Relaxed structures from a DFT study of NiSi (Pnma); MnP-type structure, axes b < a < c, in tension along [001]

They can include metastable forms, forms that only their symmetry keeps from distorting, and reference structures, such as a clean host or a free molecule. Many lattices were held, and may come from another functional.

The crystal (NiSi), relaxed in r2SCAN with its tensile strain held at 1% and its other strains free:
{"group": "Pnma", "cell": {"a": 5.118, "b": 3.321, "c": 5.616}, "sites": [["Ni", "4c", 0.0073, 0.25, 0.3103], ["Si", "4c", 0.1794, 0.25, 0.9185]]}

The crystal (NiSi), relaxed in r2SCAN with its tensile strain held at 2.5% and its other strains free:
{"group": "Pnma", "cell": {"a": 5.133, "b": 3.28, "c": 5.7}, "sites": [["Ni", "4c", 0.0066, 0.25, 0.3092], ["Si", "4c", 0.1803, 0.25, 0.9217]]}

The crystal (NiSi), relaxed in r2SCAN with its tensile strain held at 5% and its other strains free:
{"group": "Pnma", "cell": {"a": 5.148, "b": 3.219, "c": 5.839}, "sites": [["Ni", "4c", 0.0054, 0.25, 0.1928], ["Si", "4c", 0.1819, 0.25, 0.5737]]}

The crystal (NiSi), relaxed in r2SCAN with its tensile strain held at 7.5% and its other strains free:
{"group": "Pnma", "cell": {"a": 5.214, "b": 3.112, "c": 5.978}, "sites": [["Ni", "4c", 0.0043, 0.25, 0.1939], ["Si", "4c", 0.1838, 0.25, 0.5682]]}

The crystal (NiSi), relaxed in r2SCAN with its tensile strain held at 10% and its other strains free:
{"group": "Pnma", "cell": {"a": 5.228, "b": 3.05, "c": 6.117}, "sites": [["Ni", "4c", 0.0036, 0.75, 0.1962], ["Si", "4c", 0.1857, 0.75, 0.5648]]}

The crystal (NiSi), relaxed in r2SCAN with its tensile strain held at 12.5% and its other strains free:
{"group": "Pnma", "cell": {"a": 5.196, "b": 3.021, "c": 6.256}, "sites": [["Ni", "4c", 0.0032, 0.75, 0.6998], ["Si", "4c", 0.1881, 0.75, 0.0623]]}

The crystal (NiSi), relaxed in r2SCAN with its tensile strain held at 17.5% and its other strains free:
{"group": "Pnma", "cell": {"a": 4.765, "b": 3.176, "c": 6.534}, "sites": [["Ni", "4c", 0.0001, 0.75, 0.7498], ["Si", "4c", 0.2496, 0.25, 0.9428]]}

The crystal (NiSi), relaxed in r2SCAN with its tensile strain held at 16.25% and its other strains free:
{"group": "Pnma", "cell": {"a": 5.069, "b": 3.024, "c": 6.464}, "sites": [["Ni", "4c", 0.0028, 0.25, 0.7135], ["Si", "4c", 0.1974, 0.25, 0.0582]]}

The crystal (NiSi), relaxed in r2SCAN with its tensile strain held at 15.62% and its other strains free:
{"group": "Pnma", "cell": {"a": 5.116, "b": 3.007, "c": 6.429}, "sites": [["Ni", "4c", 0.0026, 0.25, 0.2089], ["Si", "4c", 0.194, 0.25, 0.559]]}

The crystal (NiSi), relaxed in r2SCAN with its tensile strain held at 15.31% and its other strains free:
{"group": "Pnma", "cell": {"a": 5.123, "b": 3.009, "c": 6.412}, "sites": [["Ni", "4c", 0.0026, 0.25, 0.2918], ["Si", "4c", 0.1935, 0.25, 0.9407]]}

The crystal (NiSi), relaxed in r2SCAN with its tensile strain held at 15% and its other strains free:
{"group": "Pnma", "cell": {"a": 5.138, "b": 3.007, "c": 6.395}, "sites": [["Ni", "4c", 0.0027, 0.25, 0.7935], ["Si", "4c", 0.1924, 0.25, 0.4403]]}

The crystal (NiSi), relaxed in r2SCAN with its tensile strain held at 13.99% and its other strains free:
{"group": "Pnma", "cell": {"a": 5.168, "b": 3.008, "c": 6.339}, "sites": [["Ni", "4c", 0.0028, 0.25, 0.2968], ["Si", "4c", 0.1902, 0.25, 0.9392]]}

The crystal (NiSi), relaxed in PBEsol with its tensile strain held at 1% and its other strains free:
{"group": "Pnma", "cell": {"a": 5.113, "b": 3.335, "c": 5.569}, "sites": [["Ni", "4c", 0.0089, 0.25, 0.3123], ["Si", "4c", 0.1794, 0.25, 0.9153]]}

The crystal (NiSi), relaxed in PBEsol with its tensile strain held at 2.5% and its other strains free:
{"group": "Pnma", "cell": {"a": 5.129, "b": 3.292, "c": 5.651}, "sites": [["Ni", "4c", 0.0079, 0.25, 0.3112], ["Si", "4c", 0.1804, 0.25, 0.9188]]}

The crystal (NiSi), relaxed in PBEsol with its tensile strain held at 7.5% and its other strains free:
{"group": "Pnma", "cell": {"a": 5.267, "b": 3.08, "c": 5.927}, "sites": [["Ni", "4c", 0.005, 0.25, 0.6917], ["Si", "4c", 0.1841, 0.25, 0.0685]]}

The crystal (NiSi), relaxed in PBEsol with its tensile strain held at 10% and its other strains free:
{"group": "Pnma", "cell": {"a": 5.278, "b": 3.019, "c": 6.065}, "sites": [["Ni", "4c", 0.0043, 0.25, 0.3065], ["Si", "4c", 0.1856, 0.25, 0.935]]}

The crystal (NiSi), relaxed in PBEsol with its tensile strain held at 6.25% and its other strains free:
{"group": "Pnma", "cell": {"a": 5.237, "b": 3.129, "c": 5.858}, "sites": [["Ni", "4c", 0.0057, 0.25, 0.1909], ["Si", "4c", 0.1831, 0.25, 0.5712]]}

The crystal (NiSi), relaxed in PBEsol with its tensile strain held at 5.63% and its other strains free:
{"group": "Pnma", "cell": {"a": 5.203, "b": 3.169, "c": 5.824}, "sites": [["Ni", "4c", 0.0061, 0.25, 0.3093], ["Si", "4c", 0.1826, 0.25, 0.9268]]}

The crystal (NiSi), relaxed in PBEsol with its tensile strain held at 3.75% and its other strains free:
{"group": "Pnma", "cell": {"a": 5.137, "b": 3.26, "c": 5.72}, "sites": [["Ni", "4c", 0.0073, 0.25, 0.3102], ["Si", "4c", 0.1812, 0.25, 0.9214]]}

The crystal (NiSi), relaxed in PBEsol with its tensile strain held at 4.37% and its other strains free:
{"group": "Pnma", "cell": {"a": 5.14, "b": 3.245, "c": 5.754}, "sites": [["Ni", "4c", 0.007, 0.25, 0.8097], ["Si", "4c", 0.1816, 0.25, 0.4225]]}

The crystal (NiSi), relaxed in PBEsol with its tensile strain held at 5% and its other strains free:
{"group": "Pnma", "cell": {"a": 5.15, "b": 3.224, "c": 5.789}, "sites": [["Ni", "4c", 0.0066, 0.25, 0.3093], ["Si", "4c", 0.182, 0.25, 0.9239]]}

The crystal (NiSi), relaxed in RPBE with its tensile strain held at 1% and its other strains free:
{"group": "Pnma", "cell": {"a": 5.223, "b": 3.347, "c": 5.724}, "sites": [["Ni", "4c", 0.0072, 0.25, 0.6894], ["Si", "4c", 0.1792, 0.25, 0.0802]]}

The crystal (NiSi), relaxed in RPBE with its tensile strain held at 2.5% and its other strains free:
{"group": "Pnma", "cell": {"a": 5.232, "b": 3.309, "c": 5.809}, "sites": [["Ni", "4c", 0.0065, 0.25, 0.6904], ["Si", "4c", 0.1801, 0.25, 0.0772]]}

The crystal (NiSi), relaxed in RPBE with its tensile strain held at 5% and its other strains free:
{"group": "Pnma", "cell": {"a": 5.323, "b": 3.183, "c": 5.951}, "sites": [["Ni", "4c", 0.0051, 0.25, 0.6917], ["Si", "4c", 0.182, 0.25, 0.0701]]}

The crystal (NiSi), relaxed in RPBE with its tensile strain held at 7.5% and its other strains free:
{"group": "Pnma", "cell": {"a": 5.357, "b": 3.104, "c": 6.092}, "sites": [["Ni", "4c", 0.0042, 0.75, 0.6932], ["Si", "4c", 0.1836, 0.75, 0.0658]]}

The crystal (NiSi), relaxed in RPBE with its tensile strain held at 10% and its other strains free:
{"group": "Pnma", "cell": {"a": 5.345, "b": 3.063, "c": 6.234}, "sites": [["Ni", "4c", 0.0035, 0.25, 0.6954], ["Si", "4c", 0.1852, 0.25, 0.0633]]}

The crystal (NiSi), relaxed in RPBE with its tensile strain held at 12.5% and its other strains free:
{"group": "Pnma", "cell": {"a": 5.321, "b": 3.027, "c": 6.376}, "sites": [["Ni", "4c", 0.0027, 0.25, 0.1982], ["Si", "4c", 0.1873, 0.25, 0.5608]]}

The crystal (NiSi), relaxed in RPBE with its tensile strain held at 17.5% and its other strains free:
{"group": "Pnma", "cell": {"a": 5.11, "b": 3.048, "c": 6.659}, "sites": [["Ni", "4c", 0.003, 0.75, 0.7186], ["Si", "4c", 0.2026, 0.75, 0.0549]]}

The crystal (NiSi), relaxed in RPBE with its tensile strain held at 16.25% and its other strains free:
{"group": "Pnma", "cell": {"a": 5.205, "b": 3.021, "c": 6.588}, "sites": [["Ni", "4c", 0.0023, 0.25, 0.2091], ["Si", "4c", 0.1946, 0.25, 0.5569]]}

The crystal (NiSi), relaxed in RPBE with its tensile strain held at 15.62% and its other strains free:
{"group": "Pnma", "cell": {"a": 5.228, "b": 3.021, "c": 6.553}, "sites": [["Ni", "4c", 0.0023, 0.25, 0.7065], ["Si", "4c", 0.1927, 0.25, 0.0577]]}

The crystal (NiSi), relaxed in RPBE with its tensile strain held at 15% and its other strains free:
{"group": "Pnma", "cell": {"a": 5.249, "b": 3.021, "c": 6.517}, "sites": [["Ni", "4c", 0.0024, 0.25, 0.2957], ["Si", "4c", 0.1912, 0.25, 0.9416]]}

The crystal (NiSi), relaxed in RPBE with its tensile strain held at 14.43% and its other strains free:
{"group": "Pnma", "cell": {"a": 5.27, "b": 3.019, "c": 6.485}, "sites": [["Ni", "4c", 0.0023, 0.25, 0.2023], ["Si", "4c", 0.19, 0.25, 0.5591]]}
